Relaxed surfaces of PLiCo (P-62m)

Miller indices refer to the conventional cell with roughly a = 5.9 Å, c = 3.5 Å. A slab's termination, or an adsorbate's site, needn't be the most stable one. Unless it was free, the lattice is the bulk crystal's, which may come from another functional.

A (0001) slab (9 Co, 9 Li and 9 P atoms), relaxed in r2SCAN+rVV10 with the first 9 atoms held:
27
Lattice="5.8126 0 0 -2.9063 5.0338 0 0 0 22.7403" pbc="T T F"
P 0 0 10.502
Li 3.399 0 10.502
Li 1.207 2.09 10.502
Li -1.7 2.944 10.502
Co 1.458 0 12.238
Co -0.729 1.263 12.238
P 2.906 1.678 12.238
P 0 3.356 12.238
Co 2.177 3.771 12.238
Li 3.415 0 7.07
Li 1.199 2.077 7.07
Li -1.707 2.957 7.07
P 0 0 7.177
P 2.906 1.678 8.691
P 0 3.356 8.691
Co 1.47 0 8.784
Co -0.735 1.273 8.784
Co 2.171 3.761 8.784
P 0 0 13.998
Li 3.395 0 13.968
Li 1.209 2.094 13.968
Li -1.697 2.94 13.968
Co 1.544 0 15.618
Co -0.772 1.337 15.618
Co 2.134 3.697 15.618
P 2.906 1.678 15.87
P 0 3.356 15.87

A (11-21) slab (15 Co, 15 Li and 15 P atoms), relaxed in r2SCAN+rVV10 with the first 15 atoms held:
45
Lattice="6.7707 0 0 -0.7144 6.7329 0 0 0 24.0888" pbc="T T F"
Li 2.816 0.006 10.184
Li -0.291 2.801 10.184
P 5.166 0.725 10.373
P 0.176 5.214 10.373
Co 2.045 2.274 11.491
P 3.561 3.959 11.487
Li 0.321 0.357 11.865
Co 5.703 4.452 12.043
Co 3.826 6.141 12.043
Li 4.597 1.986 12.412
Li 1.489 4.781 12.412
P 2.671 0.46 12.602
P 0.176 2.705 12.602
Co 3.826 4.253 13.72
P 5.342 5.939 13.716
P 0.07 0.077 7.156
Li 2.796 3.108 7.153
Co 4.661 5.181 7.211
Co 2.111 0.438 7.78
Co 0.213 2.146 7.78
Li 4.705 0.861 7.891
Li 0.359 4.77 7.891
P 5.152 3.252 8.009
P 2.691 5.466 8.009
P 1.83 2.035 9.241
Co 0.274 0.305 9.372
Li 4.588 5.1 9.651
Co 3.927 2.469 9.765
Co 2.041 4.165 9.765
Li 2.117 2.354 14.046
Co 6.318 1.392 14.266
Co 0.718 6.43 14.266
Li 4.014 0.025 14.588
Li -0.399 3.994 14.588
P 4.483 2.496 14.88
P 2.009 4.721 14.88
P 1.074 1.194 15.888
Co 5.648 6.279 16.039
Co 3.202 1.602 16.305
Co 1.255 3.353 16.305
Li 3.852 4.282 16.595
P 4.52 0.121 16.992
P -0.356 4.507 16.992
Li 5.834 2.114 17.141
Li 1.487 6.025 17.141

A (10-10) slab (9 Co, 9 Li and 9 P atoms), relaxed in r2SCAN+rVV10:
27
Lattice="3.4721 0 0 0 5.8126 0 0 0 28.3074" pbc="T T F"
Li 0 1.611 6.925
P 1.736 5.742 7.505
Co 1.736 3.699 7.967
Co 1.736 1.43 9.083
P 0 2.872 9.069
Li 0 5.303 9.165
Co 1.736 3.63 10.384
P 1.736 0.01 10.808
Li 0 1.715 11.198
Li 0 4.633 12.07
P 1.736 2.938 12.476
Co 1.736 0.762 12.89
P 0 0.036 14.154
Li 0 2.447 14.154
Co 1.736 4.394 14.154
Co 1.736 0.762 15.418
P 1.736 2.938 15.831
Li 0 4.633 16.237
Li 0 1.715 17.11
P 1.736 0.01 17.499
Co 1.736 3.63 17.923
Li 0 5.303 19.142
Co 1.736 1.43 19.224
P 0 2.872 19.239
Co 1.736 3.699 20.34
P 1.736 5.742 20.803
Li 0 1.611 21.382

A (11-22) slab (21 Co, 21 Li and 21 P atoms), relaxed in r2SCAN+rVV10 with the first 23 atoms held:
63
Lattice="6.7707 0 0 0 10.0677 0 0 0 24.4929" pbc="T T F"
Li 0.745 2.09 10.63
Li 0.745 7.978 10.63
Co 3.914 5.034 10.759
Co 3.297 1.263 11.127
Co 3.297 8.805 11.127
P 2.671 3.356 11.501
P 6.056 5.034 11.501
P 2.671 6.712 11.501
Li 5.633 0 11.754
Li 5.02 2.944 12.12
Li 5.02 7.124 12.12
Co 1.419 0 12.249
Co 0.802 3.771 12.618
Co 0.802 6.297 12.618
P 3.561 0 12.992
P 0.176 1.678 12.992
P 0.176 8.39 12.992
Li 3.138 5.034 13.245
Li 2.525 2.09 13.61
Li 2.525 7.978 13.61
Co 5.695 5.034 13.739
Co 5.077 1.263 14.108
Co 5.077 8.805 14.108
P 0.448 0 7.169
Li 6.383 5.034 7.261
Li 5.857 2.001 7.561
Li 5.857 8.066 7.561
Co 2.217 5.034 7.948
Co 1.553 1.307 8.407
P 0.929 3.372 8.406
P 0.929 6.696 8.406
Co 1.553 8.76 8.407
P 4.307 5.034 8.593
Li 3.827 0 8.658
Li 3.278 2.998 9.165
Li 3.278 7.07 9.165
Co 6.386 0 9.262
Co 5.801 3.759 9.579
Co 5.801 6.308 9.579
P 5.131 1.673 9.91
P 5.131 8.395 9.91
P 1.801 0 10.094
Li 1.338 5.034 10.264
P 1.054 5.034 14.455
P 4.457 3.367 14.575
P 4.457 6.701 14.575
Li 0.762 0 14.693
Li 0.02 2.934 15.063
Li 0.02 7.133 15.063
Co 3.281 0 15.344
Co 2.531 3.705 15.521
Co 2.531 6.363 15.521
P 5.424 0 15.898
P 2.131 1.68 16.113
P 2.131 8.387 16.113
Li 5.004 5.034 16.423
Co 0.881 5.034 16.69
Li 4.489 2.128 16.815
Li 4.489 7.94 16.815
Co 0.221 1.19 16.915
Co 0.221 8.878 16.915
P 0.468 3.165 17.465
P 0.468 6.903 17.465

A (21-31) slab (21 Co, 21 Li and 21 P atoms), relaxed in r2SCAN+rVV10 with the first 22 atoms held:
63
Lattice="6.7707 0 0 1.0661 8.9929 0 0 0 25.4644" pbc="T T F"
P 4.451 4.297 10.648
Co 1.428 1.503 10.786
Co 5.606 8.248 10.791
Li 3.985 1.913 11.063
Li 3.883 6.485 11.629
Li 1.388 8.198 11.755
P 3.737 8.941 11.76
P 1.066 3.357 12.038
Co 1.331 5.609 12.036
P 6.232 6.767 12.316
Co 6.321 1.725 12.46
Co 3.208 3.973 12.454
Li 5.765 4.383 12.731
Li 5.663 8.955 13.297
Li 2.102 1.675 13.424
P 4.451 2.418 13.429
P 2.847 5.828 13.707
Co 3.111 8.079 13.704
P 0.176 0.244 13.985
Co 1.331 4.195 14.128
Co 4.989 6.443 14.123
Li 7.546 6.853 14.4
P 3.621 5.038 7.152
Co 3.786 7.195 7.216
P 2.01 8.244 7.387
Co 2.173 3.464 7.621
Co 5.664 5.523 7.65
Li 1.46 5.948 7.635
Li 0.304 1.511 8.076
P 6.965 3.951 8.312
Li 4.637 3.249 8.373
P 5.43 7.454 8.629
Co 4.46 0.65 8.817
P 2.658 1.824 8.892
Co 7.505 8.038 9.07
Co 3.849 5.843 9.23
Li 3.304 8.443 9.438
Li 2.091 4.035 9.985
Li 6.4 5.712 10.079
P 1.957 6.486 10.114
P 6.08 0.901 10.326
Co 6.308 3.114 10.32
Li 6.384 2.417 14.926
Li 3.857 4.162 15.069
P 6.271 4.917 15.142
Co 3.803 1.58 15.334
P 4.627 8.271 15.394
P 1.948 2.779 15.707
Co 3.154 6.641 15.818
Co 6.75 8.87 15.763
Li 1.484 0.304 16.012
P 1.279 7.384 16.759
Co 5.538 3.889 16.859
Li 1.332 4.883 16.943
Li 5.755 6.664 16.926
P 5.346 1.707 16.992
Co 0.673 2.253 17.334
P 3.906 5.193 17.321
Co 3.727 0.283 17.365
Li 3.291 2.897 17.964
P 1.977 0.878 18.36
Li 3.135 7.329 18.398
Li 6.348 0.012 18.464

A (10-12) slab (21 Co, 21 Li and 21 P atoms), relaxed in r2SCAN+rVV10 with the first 24 atoms held:
63
Lattice="5.8126 0 0 0 10.6496 0 0 0 25.8181" pbc="T T F"
Co 1.458 1.698 10.994
Li 0.493 7.023 10.994
P 2.906 7.023 10.994
Co 5.084 0.504 11.405
P 2.906 0.112 11.541
Li 4.113 5.047 11.675
Li 1.207 4.24 11.954
P 0 9.175 12.088
Co 2.177 8.783 12.223
P 0 2.264 12.635
Li 3.399 2.264 12.635
Co 4.364 7.589 12.635
Co 2.177 6.395 13.047
P 0 6.003 13.182
Li 1.207 0.288 13.316
Li 4.113 10.131 13.595
P 2.906 4.416 13.729
Co 5.084 4.024 13.865
Co 1.458 2.83 14.276
Li 0.493 8.155 14.276
P 2.906 8.155 14.276
Co 5.084 1.636 14.688
P 2.906 1.244 14.823
Li 4.113 6.179 14.958
Li 4.057 7.963 6.967
Li 0.543 5.986 7.683
Co 1.199 0.294 7.873
P 2.931 5.999 7.865
P 2.875 9.68 8.123
Co 4.982 10.057 8.339
Li 4.099 3.922 8.355
Li 1.242 3.05 8.596
P 0.01 8.108 8.659
Co 2.159 7.726 8.94
Li 3.34 1.122 9.334
P 0.011 1.155 9.424
Co 4.413 6.499 9.355
P 0.02 4.843 9.778
Co 2.186 5.269 9.77
Li 1.208 9.805 10.081
Li 4.086 8.984 10.323
P 2.912 3.259 10.36
Co 5.09 2.894 10.549
Li 1.227 5.409 15.276
Co 2.166 9.904 15.406
P 5.807 10.304 15.395
P 0.005 3.411 15.877
Li 3.392 3.422 15.894
Co 4.374 8.728 15.972
Co 2.15 7.531 16.415
Li 1.238 1.378 16.559
P 5.807 7.162 16.654
Li 4.195 0.686 16.868
Co 5.039 5.162 17.051
P 2.867 5.548 17.19
P 2.847 9.403 17.426
Co 1.491 3.821 17.518
Li 0.441 9.437 17.703
Co 5.109 2.864 17.88
P 3.084 2.504 18.2
Li 3.985 7.334 18.351
Co 2.411 0.536 18.634
P 0.941 2.042 18.918

A (20-21) slab (36 Co, 36 Li and 36 P atoms), relaxed in r2SCAN+rVV10:
108
Lattice="5.8126 0 0 0 17.1537 0 0 0 26.287" pbc="T T F"
Co 1.29 1.438 7.311
Li 4.021 7.454 7.416
Li 1.004 15.982 7.399
P 3.015 5.118 7.742
Li 0.288 11.256 7.742
P 0.018 13.662 7.772
Li 3.412 2.78 7.981
P 0.026 2.917 8.143
P 2.898 0.353 8.173
Co 5.063 0.797 8.206
Co 5.038 4.932 8.217
Li 1.282 6.731 8.158
Co 2.201 9.374 8.219
Co 2.043 13.487 8.234
Li 4.094 15.365 8.152
P 0.173 8.843 8.293
P 2.807 11.471 8.29
Co 1.53 4.233 9.079
Co 4.37 12.778 9.094
P 2.937 8.012 9.664
Li 4.219 10.132 9.734
P 5.795 16.566 9.65
Li 1.261 1.58 9.783
Co 5.133 7.72 9.965
Co 2.174 16.314 9.985
P 0.111 5.637 10.089
Li 3.448 5.639 10.119
Li 0.491 14.222 10.121
P 2.986 14.255 10.069
Co 5.11 3.51 10.189
Co 2.155 12.164 10.28
Li 4.081 1.094 10.419
Li 1.211 9.71 10.432
P 2.929 3.24 10.472
P 5.794 11.811 10.457
Co 1.502 7.068 11.097
Co 4.382 15.65 11.102
P 0 2.245 11.82
Li 1.242 4.402 11.812
P 2.907 10.832 11.834
Li 4.125 12.998 11.803
Co 2.171 2.012 12.136
Co 5.129 6.278 12.097
Li 3.415 8.438 12.087
P 5.793 8.446 12.07
Co 5.066 10.588 12.144
Co 2.184 14.835 12.1
Li 0.492 17.011 12.069
P 2.865 17.02 12.058
Li 4.107 3.891 12.533
P 2.94 6.048 12.456
P 5.812 14.633 12.456
Li 1.148 12.462 12.558
Co 4.349 1.265 13.144
Co 1.442 9.837 13.143
Li 4.055 15.793 13.729
P 0.034 5.053 13.831
Li 1.2 7.211 13.754
P 2.905 13.623 13.831
Co 2.16 0.513 14.143
Li 0.509 2.664 14.2
P 2.887 2.655 14.217
Co 2.222 4.824 14.19
Co 5.078 9.089 14.151
Li 3.399 11.245 14.218
P 5.771 11.235 14.229
Co 5.09 13.42 14.187
P 0.001 0.27 14.453
Li 4.149 6.7 14.475
P 2.906 8.857 14.467
Li 1.219 15.258 14.484
Co 4.409 4.033 15.19
Co 1.476 12.605 15.185
P 0.023 7.862 15.815
P 2.887 16.445 15.83
Li 4.118 1.392 15.855
Li 1.174 10.007 15.868
Co 5.061 16.092 16.007
Co 2.203 7.592 16.098
Li 0.541 5.463 16.168
P 3.017 5.465 16.198
P 0.079 14.001 16.218
Li 3.398 14.034 16.166
Co 2.226 3.382 16.322
Co 5.08 11.942 16.302
Li 4.167 9.522 16.504
Li 1.312 0.97 16.553
P 0.031 3.09 16.623
P 2.889 11.69 16.637
Co 4.436 6.868 17.208
Co 1.464 15.477 17.193
P 3.08 2.258 17.994
P 5.713 16.785 17.997
Co 5.107 1.728 18.068
Li 4.189 4.371 18.129
Co 2.132 6.169 18.07
P 2.933 8.184 18.144
Co 2.157 10.305 18.081
P 5.804 10.749 18.114
Li 1.188 12.89 18.135
Co 4.949 14.769 18.053
Li 0.506 8.322 18.306
P 0.109 5.984 18.545
P 2.924 14.593 18.515
Li 3.195 17 18.545
Li 1.115 3.647 18.871
Li 3.911 12.273 18.888
Co 4.197 9.663 18.976

A (10-11) slab (24 Co, 24 Li and 24 P atoms), relaxed in r2SCAN+rVV10:
72
Lattice="5.8126 0 0 0 12.2303 0 0 0 25.4927" pbc="T T F"
Li 1.272 3.431 7.052
Li 3.989 9.674 7.196
Co 1.194 0.64 7.324
P 2.896 11.727 7.822
P 0.241 5.492 7.863
Co 2.231 6.055 7.856
Co 4.994 12.142 7.912
Li 0.398 7.956 8.344
Li 3.378 1.895 8.405
P 0.047 1.92 8.592
P 2.806 8.003 8.686
P 2.976 4.271 8.757
P 5.793 10.352 8.763
Co 5.145 3.957 9.06
Co 2.122 10.054 9.099
Li 4.218 6.277 9.627
Li 1.253 0.161 9.734
Co 1.504 2.981 9.898
Co 4.362 9.031 9.863
Li 1.284 5.704 10.114
Li 4.129 11.796 10.129
Co 5.102 1.953 10.677
P 5.795 7.693 10.839
Co 2.145 8.093 10.767
P 2.923 1.601 10.869
Li 3.423 3.989 11.249
P 0 4.013 11.258
Li 0.469 10.098 11.253
P 2.908 10.139 11.255
P 0.009 0.213 11.844
P 2.914 6.324 11.837
Co 5.076 6.004 12.083
Co 2.184 12.117 12.073
Li 1.191 2.265 12.47
Li 4.08 8.4 12.453
Co 1.464 4.918 12.726
Co 4.37 11.055 12.767
Li 4.097 1.477 13.023
Li 1.174 7.573 13.039
Co 5.091 3.855 13.42
Co 2.169 9.969 13.41
P 2.915 3.53 13.649
P 0.008 9.648 13.656
P 0.002 5.834 14.238
Li 3.375 5.875 14.24
Li 0.516 11.983 14.244
P 2.906 11.959 14.235
P 0.016 2.141 14.624
Co 5.051 7.88 14.726
P 2.889 8.28 14.654
Co 2.196 1.789 14.815
Li 1.223 4.177 15.364
Li 4.191 10.269 15.379
Co 4.411 0.761 15.595
Co 1.456 6.941 15.63
Li 4.159 3.581 15.759
Li 1.311 9.695 15.866
Co 5.029 5.918 16.394
Co 2.238 12.016 16.432
P 2.887 5.62 16.729
P 0.069 11.702 16.736
P 5.712 7.97 16.807
P 2.953 1.822 16.9
Li 0.471 1.847 17.087
Li 3.305 8.017 17.149
Co 2.087 3.83 17.581
Co 5.137 9.917 17.637
P 3.148 10.48 17.629
P 5.803 4.246 17.671
Co 4.101 3.102 18.169
Li 1.082 6.299 18.297
Li 4.179 0.311 18.441

A (21-30) slab (36 Co, 36 Li and 36 P atoms), relaxed in r2SCAN+rVV10 with the first 42 atoms held:
108
Lattice="6.9443 0 0 0 15.3786 0 0 0 25.4757" pbc="T T F"
P 1.736 2.197 10.68
P 5.208 2.197 10.68
Li 0 7.773 10.835
Li 3.472 7.773 10.835
Co 1.736 12.087 10.993
Co 5.208 12.087 10.993
P 1.736 14.28 11.314
P 5.208 14.28 11.314
Li 0 0.642 11.481
Li 3.472 0.642 11.481
Co 1.736 5.768 11.477
Co 5.208 5.768 11.477
Co 1.736 9.607 11.471
Co 5.208 9.607 11.471
Li 0 3.668 11.625
Li 3.472 3.668 11.625
P 0 10.985 11.948
P 3.472 10.985 11.948
P 1.736 7.689 12.582
P 5.208 7.689 12.582
Li 0 13.265 12.738
Li 3.472 13.265 12.738
Co 1.736 2.201 12.896
Co 5.208 2.201 12.896
P 1.736 4.394 13.216
P 5.208 4.394 13.216
Li 0 6.135 13.383
Li 3.472 6.135 13.383
Co 1.736 11.26 13.38
Co 5.208 11.26 13.38
Co 1.736 15.099 13.373
Co 5.208 15.099 13.373
Li 0 9.161 13.528
Li 3.472 9.161 13.528
P 0 1.098 13.851
P 3.472 1.098 13.851
P 1.736 13.182 14.485
P 5.208 13.182 14.485
Li 0 3.379 14.64
Li 3.472 3.379 14.64
Co 1.736 7.693 14.799
Co 5.208 7.693 14.799
Li 0 12.12 7.018
P 0 14.728 7.246
Co 1.462 0.974 7.394
Co 5.483 0.974 7.394
Li 3.472 4.735 7.484
Li 0 5.264 7.487
P 1.186 3.111 7.575
P 5.758 3.111 7.575
Li 0 8.393 7.626
Li 3.472 7.817 7.741
Co 1.938 13.932 7.743
Co 5.006 13.932 7.743
P 3.472 0.117 7.834
Co 2.237 10.219 7.91
Co 4.707 10.219 7.91
Li 3.472 2.326 8.809
P 1.858 12.082 8.764
P 5.087 12.082 8.764
Li 0 1.756 9.164
Co 1.679 6.629 9.155
Co 5.266 6.629 9.155
P 1.777 8.764 9.355
P 5.167 8.764 9.355
Co 1.678 4.096 9.531
Co 5.266 4.096 9.531
Li 0 10.542 9.525
Co 2.012 0.275 9.62
Co 4.932 0.275 9.62
Li 0 13.718 9.584
Li 3.472 10.512 9.795
Li 3.472 13.59 9.784
P 3.472 5.493 9.882
P 0 5.507 10.016
P 1.787 9.872 15.107
P 5.157 9.872 15.107
Li 0 11.593 15.144
Li 3.472 11.61 15.17
Co 1.743 1.343 15.299
Co 5.201 1.343 15.299
Co 1.815 5.212 15.3
Co 5.129 5.212 15.3
Li 3.472 14.678 15.364
Li 0 14.612 15.493
P 0 6.452 15.674
P 3.472 6.667 15.931
Li 0 8.823 16.172
P 1.736 3.288 16.395
P 5.209 3.288 16.395
Co 1.885 13.146 16.674
Co 5.059 13.146 16.674
Li 3.472 8.994 16.956
P 1.782 15.293 17.009
P 5.162 15.293 17.009
Co 1.527 7.034 17.113
Co 5.417 7.034 17.113
Co 1.488 10.699 17.134
Co 5.456 10.699 17.134
Li 0 1.693 17.348
Li 3.472 1.746 17.325
Li 0 4.71 17.431
Li 3.472 4.722 17.446
P 0 12.332 17.387
P 3.472 11.743 17.52
P 1.121 8.818 18.255
P 5.823 8.818 18.255
Li 3.472 14.23 18.514

A (30-31) slab (21 Co, 21 Li and 21 P atoms), relaxed in r2SCAN+rVV10 with the first 24 atoms held:
63
Lattice="5.8126 0 0 2.9063 11.569 0 0 0 24.6355" pbc="T T F"
Co 2.177 6.175 10.425
Li 4.113 8.098 10.436
P 2.906 4.062 10.807
Li 6.306 4.062 10.807
Li 4.113 0.027 11.178
Co 2.177 1.95 11.188
P 5.813 1.769 11.562
Co 4.364 5.625 11.562
P 5.813 9.482 11.562
Co 7.99 9.301 11.936
Li 4.113 11.224 11.947
P 2.906 7.188 12.318
Li 6.306 7.188 12.318
Li 4.113 3.153 12.689
Co 2.177 5.076 12.699
P 2.906 1.039 13.073
P 5.813 4.895 13.073
Co 4.364 8.751 13.073
Co 5.084 0.858 13.447
Li 1.207 2.781 13.458
P 2.906 10.315 13.829
Li 6.306 10.315 13.829
Li 4.113 6.279 14.199
Co 2.177 8.202 14.21
P 2.919 11.523 7.14
Li 4.222 1.871 7.298
Li 3.163 9.143 7.478
Co 4.946 11.486 7.556
Li 6.93 5.44 7.908
P 5.705 9.491 7.941
Co 5.076 7.43 8.322
P 5.899 3.225 8.549
P 3.04 6.929 8.53
Co 7.269 10.924 8.542
Li 4.143 4.851 8.79
Co 2.119 2.993 9.02
Li 0.485 0.949 9.325
P 2.972 0.982 9.257
Li 7.084 8.448 9.637
Co 5.055 10.506 9.783
Co 4.384 2.539 10.038
P 5.813 6.336 9.998
P 2.889 10.2 10.046
Co 1.475 0.275 14.593
P 2.915 4.154 14.564
P 5.806 8.071 14.642
Co 5.089 3.929 14.902
Li 7.054 5.899 14.939
Li 3.417 1.864 15.297
P 5.88 1.835 15.362
Co 7.92 11.392 15.618
Li 4.098 9.461 15.839
Co 1.497 3.401 16.096
P 5.876 11.159 16.065
P 2.901 7.387 16.246
Co 5.073 6.95 16.324
Li 6.86 8.997 16.745
P 5.826 4.871 16.804
Li 3.406 5.058 16.914
Co 4.994 2.864 17.084
Li 1.308 0.924 17.342
Co 7.104 6.485 17.315
P 2.964 2.794 17.514

A (20-21) slab (18 Co, 18 Li and 18 P atoms), relaxed in r2SCAN+rVV10 with the first 18 atoms held:
54
Lattice="5.8126 0 0 2.9063 8.5769 0 0 0 25.6138" pbc="T T F"
P 5.813 2.247 11.112
Li 7.019 4.396 11.106
Co 2.177 2.003 11.448
Co 5.084 6.287 11.455
Li 3.399 8.434 11.451
P 5.813 8.434 11.451
Li 4.113 3.895 11.797
P 2.906 6.043 11.791
Co 4.364 1.262 12.47
P 5.813 5.058 13.15
Li 7.019 7.207 13.143
Co 2.177 0.521 13.493
P 2.906 2.668 13.489
Li 6.306 2.668 13.489
Co 2.177 4.815 13.486
P 5.813 0.278 13.829
Li 4.113 6.706 13.835
Co 4.364 4.074 14.508
Li 4 7.457 6.782
Li 3.218 2.687 7.082
P 2.963 5.092 7.07
P 5.758 2.898 7.544
Co 4.977 4.904 7.536
Li 7.061 6.729 7.494
P 3.072 0.276 7.646
Co 5.096 0.807 7.56
Co 1.481 4.213 8.396
Li 1.298 1.571 9.041
P 2.918 8.028 9.018
Co 5.111 7.751 9.33
Li 3.403 5.648 9.44
P 5.874 5.663 9.403
Co 5.074 3.551 9.539
P 2.898 3.226 9.75
Li 4.094 1.113 9.779
Co 7.289 7.065 10.435
Li 4.06 1.446 15.177
P 5.811 7.872 15.168
P 2.956 5.458 15.523
Li 6.32 5.474 15.484
Co 7.989 7.605 15.459
Co 2.164 3.376 15.607
Li 1.241 0.95 15.847
P 5.787 3.125 15.94
Co 4.393 6.859 16.532
Co 5.049 1.73 17.38
P 2.883 2.176 17.424
Li 4.101 4.302 17.429
Co 7.895 6.162 17.404
P 2.915 8.175 17.502
Li 6.292 8.32 17.655
P 5.863 5.974 17.854
Li 6.815 3.68 18.214
Co 1.27 1.1 18.299

A (10-11) slab (12 Co, 12 Li and 12 P atoms), relaxed in r2SCAN+rVV10 with the first 14 atoms held:
36
Lattice="5.8126 0 0 2.9063 6.1152 0 0 0 25.2502" pbc="T T F"
Co 5.084 1.918 10.605
P 2.906 1.576 10.841
Li 3.399 3.943 11.317
P 5.813 3.943 11.317
P 5.813 0.195 11.794
Co 5.084 5.968 12.029
Li 1.207 2.223 12.504
Co 7.271 4.929 12.746
Li 4.113 1.52 12.989
Co 5.084 3.889 13.463
P 2.906 3.547 13.699
Li 3.399 5.914 14.175
P 5.813 5.914 14.175
P 5.813 2.166 14.652
Li 7.048 3.684 7.086
Co 1.197 0.665 7.296
P 5.828 5.685 7.84
Co 4.993 0.034 8.078
Li 3.347 1.981 8.363
P 5.909 2.034 8.525
P 2.934 4.325 8.815
Co 5.083 3.996 9.113
Li 1.244 0.229 9.703
Co 1.496 2.993 9.931
Li 6.977 5.638 10.185
Co 2.163 1.792 14.781
Li 7.055 4.212 15.359
Co 4.383 0.827 15.636
Li 4.213 3.595 15.872
Co 5.107 5.923 16.416
P 2.941 5.621 16.711
P 2.848 1.876 16.843
Li 6.247 1.91 17.109
Co 2.2 3.836 17.612
P 6.007 4.361 17.61
Li 4.088 0.295 18.329
